Relaxed surfaces of Cs3ZnBr5 (I4/mcm)

Miller indices refer to the conventional cell with roughly a = 9.7 Å, c = 15.2 Å. A slab's termination, or an adsorbate's site, needn't be the most stable one. Unless it was free, the lattice is the bulk crystal's, which may come from another functional.

A (100) slab (30 Br, 18 Cs and 6 Zn atoms), relaxed in r2SCAN:
54
Lattice="9.6849 0 0 0 15.2177 0 0 0 29.1835" pbc="T T F"
Cs 6.3 0 8.246
Cs 3.385 7.609 8.246
Br 3.377 2.421 8.364
Br 6.308 5.188 8.364
Br 6.308 10.03 8.364
Br 3.377 12.797 8.364
Br 9.49 0 9.734
Zn 4.842 3.804 9.658
Br 0.195 7.609 9.734
Zn 4.842 11.413 9.658
Cs 0 3.804 9.986
Cs 0 11.413 9.986
Br 6.158 2.34 11.089
Br 3.526 5.268 11.089
Br 3.526 9.949 11.089
Br 6.158 12.877 11.089
Cs 3.17 0 11.212
Cs 6.515 7.609 11.212
Cs 8.074 0 13.039
Cs 1.611 7.609 13.039
Br 1.38 2.382 13.226
Br 8.304 5.226 13.226
Br 8.304 9.991 13.226
Br 1.38 12.835 13.226
Br 4.842 0 14.592
Zn 0 3.804 14.592
Cs 4.842 3.804 14.592
Br 4.842 7.609 14.592
Zn 0 11.413 14.592
Cs 4.842 11.413 14.592
Br 8.304 2.382 15.957
Br 1.38 5.226 15.957
Br 1.38 9.991 15.957
Br 8.304 12.835 15.957
Cs 1.611 0 16.145
Cs 8.074 7.609 16.145
Cs 6.515 0 17.972
Cs 3.17 7.609 17.972
Br 3.526 2.34 18.094
Br 6.158 5.268 18.094
Br 6.158 9.949 18.094
Br 3.526 12.877 18.094
Cs 0 3.804 19.197
Cs 0 11.413 19.197
Br 0.195 0 19.45
Br 9.49 7.609 19.45
Zn 4.842 3.804 19.525
Zn 4.842 11.413 19.525
Br 6.308 2.421 20.819
Br 3.377 5.188 20.819
Br 3.377 10.03 20.819
Br 6.308 12.797 20.819
Cs 3.385 0 20.937
Cs 6.3 7.609 20.937

A (310) slab (40 Br, 24 Cs and 8 Zn atoms), relaxed in r2SCAN with the first 24 atoms held:
72
Lattice="15.2177 0 0 -7.6089 15.3131 0 0 0 29.5127" pbc="T T F"
Br 5.228 2.856 12.356
Br 9.989 2.856 12.356
Zn 3.804 4.594 13.225
Zn 11.413 4.594 13.225
Br 5.228 6.332 14.094
Br 9.989 6.332 14.094
Cs 0 6.566 14.211
Cs 0 11.705 14.315
Br -5.228 11.588 14.55
Br 5.228 11.588 14.55
Br 0 0 14.756
Cs 3.804 0 14.756
Br 7.609 0 14.756
Cs 11.413 0 14.756
Br 2.381 3.725 14.963
Br 12.837 3.725 14.963
Cs 7.609 3.608 15.197
Cs 7.609 8.747 15.301
Br -2.381 8.981 15.419
Br 2.381 8.981 15.419
Zn -3.804 10.719 16.288
Zn 3.804 10.719 16.288
Br -2.381 12.457 17.157
Br 2.381 12.457 17.157
Cs 7.609 14.403 8.248
Br -2.413 14.608 8.398
Br 2.413 14.608 8.398
Br 0 2.521 8.493
Br 7.608 3.215 8.766
Cs 3.809 2.762 8.944
Cs 11.408 2.762 8.944
Cs 0 11.82 9.227
Br -5.148 11.823 9.36
Br 5.148 11.823 9.36
Zn -3.792 13.646 10.109
Zn 3.792 13.647 10.109
Br 2.341 0.031 11.04
Br 12.877 0.031 11.039
Cs 7.609 0.463 11.064
Cs 7.608 5.623 11.241
Br -2.478 5.476 11.428
Br 2.478 5.476 11.428
Br 0 9.278 11.66
Br 7.609 9.084 11.754
Cs -3.801 9.262 11.926
Cs 3.801 9.262 11.926
Br -2.318 12.9 11.886
Br 2.318 12.9 11.886
Cs 0 2.621 12.111
Cs 7.609 12.651 12.115
Cs 7.609 12.724 17.295
Cs 0 2.681 17.395
Br 5.199 2.342 17.577
Br 10.019 2.342 17.577
Cs 3.852 6.085 17.578
Cs 11.366 6.085 17.578
Br 7.609 6.023 17.815
Br 0 6.293 17.771
Br 5.199 9.765 17.982
Br 10.019 9.765 17.982
Cs 0 9.712 18.179
Cs 0 14.936 18.358
Br 2.181 0.004 18.752
Br 13.037 0.004 18.752
Zn 3.823 1.646 19.474
Zn 11.395 1.646 19.474
Br 2.542 3.577 20.175
Br 12.676 3.577 20.175
Cs 7.609 3.535 20.256
Br 5.327 0.82 21.126
Br 9.891 0.82 21.126
Cs 0 1.311 21.362

A (101) slab (40 Br, 24 Cs and 8 Zn atoms), relaxed in r2SCAN with the first 34 atoms held:
72
Lattice="10.2368 0 0 -1.0742 17.0655 0 0 0 32.7211" pbc="T T F"
Br 0.778 6.638 12.394
Br 5.36 15.17 12.394
Cs 7.946 8.496 13.591
Cs 2.291 17.029 13.591
Br 1.595 3.08 13.923
Br 6.177 11.613 13.923
Cs 8.483 0.941 14.318
Zn 0.537 5.208 14.318
Cs 2.828 9.474 14.318
Zn 5.118 13.741 14.318
Br 8.416 4.915 14.712
Br 2.76 13.447 14.712
Cs 4.84 4.667 15.045
Cs -0.815 13.2 15.045
Br 1.595 6.199 16.241
Br 6.177 14.732 16.241
Br 5.656 7.956 16.361
Br 0 16.489 16.361
Br 5.134 1.18 16.48
Br -0.521 9.713 16.48
Cs 1.89 2.712 17.676
Cs 6.471 11.245 17.676
Br 8.551 2.465 18.009
Br 2.895 10.997 18.009
Zn 6.193 2.171 18.403
Cs 8.483 6.438 18.403
Zn 0.537 10.704 18.403
Cs 2.828 14.971 18.403
Br 5.134 4.299 18.798
Br -0.521 12.832 18.798
Cs 3.365 7.416 19.13
Cs 7.946 15.949 19.13
Br 5.951 0.742 20.327
Br 0.296 9.274 20.327
Br 4.624 13.826 8.404
Br 8.855 15.371 8.549
Br 3.816 6.846 8.576
Cs 5.588 16.988 9.26
Cs 0.921 8.922 9.476
Br 7.425 8.374 9.792
Br 2.965 0.22 9.954
Zn 5.04 8.09 10.217
Zn -0.472 16.799 10.198
Br 9.709 1.894 10.389
Cs 7.133 12.48 10.361
Cs 2.836 3.86 10.59
Br 4.012 10.196 10.744
Cs 2.159 13.603 10.755
Cs 7.873 4.887 11.023
Br -0.04 11.007 12.139
Br 5.715 2.427 12.201
Br 4.96 6.729 12.258
Br -0.741 15.595 12.317
Br 6.396 8.85 20.404
Br 1.77 0.65 20.463
Br 1.015 4.952 20.52
Br 5.696 13.437 20.582
Cs 9.093 2.492 21.698
Cs 3.496 10.842 21.966
Br 1.643 14.248 21.977
Cs 3.893 3.519 22.131
Br 7.257 5.485 22.332
Cs 8.759 11.965 22.36
Zn 6.127 7.645 22.523
Zn 0.615 16.355 22.504
Br 3.765 7.16 22.767
Br 8.467 16.071 22.929
Cs 4.735 15.523 23.245
Cs 0.068 7.457 23.461
Br 2.914 0.533 24.145
Br 7.037 9.074 24.172
Br 1.031 10.619 24.317

A (112) slab (30 Br, 18 Cs and 6 Zn atoms), relaxed in r2SCAN:
54
Lattice="10.2368 0 0 0 13.6964 0 0 0 31.6505" pbc="T T F"
Br 0.979 10.453 8.443
Cs 8.38 8.207 8.57
Cs 2.513 0 8.795
Br 9.66 5.24 9.698
Br 9.607 1.356 9.808
Cs 6.534 3.366 9.922
Br 2.877 3.305 10.138
Zn 0.5 3.31 10.626
Br 5.89 6.896 10.648
Br 5.495 13.673 10.664
Zn 0.527 10.404 10.815
Br 8.403 10.442 11.273
Cs 4.802 10.225 11.584
Br 1.46 8.402 11.776
Br 1.606 12.254 11.932
Br 0.343 3.402 13.045
Cs 3.337 5.674 13.084
Cs 8.477 0.002 13.233
Cs 8.529 6.846 13.335
Cs 3.422 1.263 13.374
Br 6.476 3.48 13.47
Br 5.136 8.288 14.802
Br 5.213 12.17 14.816
Cs 1.929 10.256 15.025
Br 8.585 10.15 15.384
Br 1.074 0 15.825
Br 1.074 6.848 15.825
Zn 6.219 10.204 15.781
Zn 6.166 3.493 15.869
Br 3.8 3.547 16.267
Cs 0.22 3.44 16.625
Br 7.172 1.527 16.834
Br 7.249 5.408 16.848
Br 5.909 10.217 18.181
Cs 3.856 6.85 18.316
Cs 8.963 12.434 18.276
Cs 3.909 13.695 18.418
Cs 9.048 8.022 18.567
Br 1.806 10.294 18.605
Br 0.542 1.443 19.719
Br 0.689 5.294 19.874
Cs 7.584 3.471 20.067
Br 3.982 3.254 20.377
Zn 1.621 3.292 20.836
Br 6.89 0.024 20.986
Br 6.495 6.801 21.002
Zn 1.648 10.387 21.025
Br 9.508 10.392 21.512
Cs 5.852 10.331 21.728
Br 2.778 12.34 21.843
Br 2.725 8.457 21.953
Cs 9.873 0 22.856
Cs 4.006 5.489 23.08
Br 1.17 3.243 23.207
